Relaxed surfaces of BeSr15O32 (Cm)

Miller indices refer to the conventional cell with roughly a = 13.1 Å, b = 10.0 Å, c = 10.0 Å, beta = 90.0°. A slab's termination, or an adsorbate's site, needn't be the most stable one. Unless it was free, the lattice is the bulk crystal's, which may come from another functional.

A (201) slab (2 Be, 64 O and 30 Sr atoms), relaxed in r2SCAN with the first 39 atoms held:
96
Lattice="9.876 0 0 4.938 12.3732 0 0 0 27.4999" pbc="T T F"
O 2.47 5.495 11.634
O 7.406 5.495 11.634
O 2.538 2.077 11.7
O 7.338 2.077 11.7
O 4.938 11.699 11.824
O 9.876 8.415 11.955
O 9.876 12.043 11.982
O 4.938 8.751 12.131
Sr 9.876 1.83 12.301
Sr 7.255 7.933 12.494
Sr 12.497 7.933 12.494
Sr 4.938 2.111 12.578
O 2.43 1.859 13.169
O 7.446 1.859 13.169
O 9.876 4.162 13.237
O 9.876 7.601 13.194
O 4.938 7.884 13.316
O 4.938 4.562 13.429
O 7.411 11.048 13.543
O 12.341 11.048 13.543
Sr 9.876 10.262 13.849
Sr 2.47 4.274 13.958
Sr 7.406 4.274 13.958
Sr 4.938 10.351 13.988
O 7.404 9.737 14.263
O 12.348 9.737 14.263
O 4.938 3.79 14.703
O 9.876 4.083 14.729
O 7.512 6.736 14.696
O 12.24 6.736 14.696
O 9.876 1.23 14.836
O 4.938 1.077 14.955
Sr 4.938 6.372 15.226
Sr 2.464 0.451 15.301
Sr 7.412 0.451 15.301
Sr 9.876 6.561 15.495
Be 9.876 2.624 15.686
O 9.876 12.135 15.651
O 4.938 12.363 15.674
O 4.938 7.739 7.875
O 9.876 8.234 7.983
Sr 7.409 7.768 8.596
Sr 12.343 7.768 8.596
O 4.938 4.621 9.167
O 7.347 10.209 9.169
O 12.405 10.209 9.169
O 9.876 4.425 9.298
O 9.876 7.434 9.25
O 4.938 7.47 9.345
Sr 2.504 3.767 9.946
Sr 7.372 3.767 9.946
Sr 9.876 9.836 9.887
Be 4.938 5.962 10.05
Sr 4.938 9.896 10.013
O 4.938 3.599 10.273
O 9.876 0.025 10.494
O 9.876 3.517 10.483
O 7.446 9.471 10.471
O 12.306 9.471 10.471
O 9.876 12.284 10.497
O 3.279 6.217 10.591
O 6.597 6.217 10.591
Sr 9.876 5.918 11.272
Sr 7.456 11.966 11.298
Sr 12.296 11.966 11.298
O 2.605 5.948 15.921
O 7.271 5.948 15.921
O 1.606 2.931 16.133
O 8.27 2.931 16.133
O 9.876 9.023 16.134
O 4.938 8.79 16.164
Sr 4.938 2.694 16.814
Sr 7.352 8.61 16.908
Sr 12.4 8.61 16.908
O 2.473 2.199 17.118
O 7.403 2.199 17.118
O 7.352 11.074 17.085
O 12.4 11.074 17.085
O 4.938 5.032 17.496
O 9.876 8.476 17.522
O 9.876 5.374 17.642
O 4.938 8.692 17.662
Sr 9.876 10.932 17.779
Sr 4.938 11.145 17.886
Sr 2.295 4.602 18.063
Sr 7.581 4.602 18.063
O 7.429 10.624 18.515
O 12.323 10.624 18.515
O 4.938 4.226 18.764
O 7.39 7.02 18.759
O 12.362 7.02 18.759
O 9.876 4.531 18.879
Sr 4.938 6.677 19.379
Sr 9.876 6.865 19.506
O 2.49 6.235 20.033
O 7.386 6.235 20.033
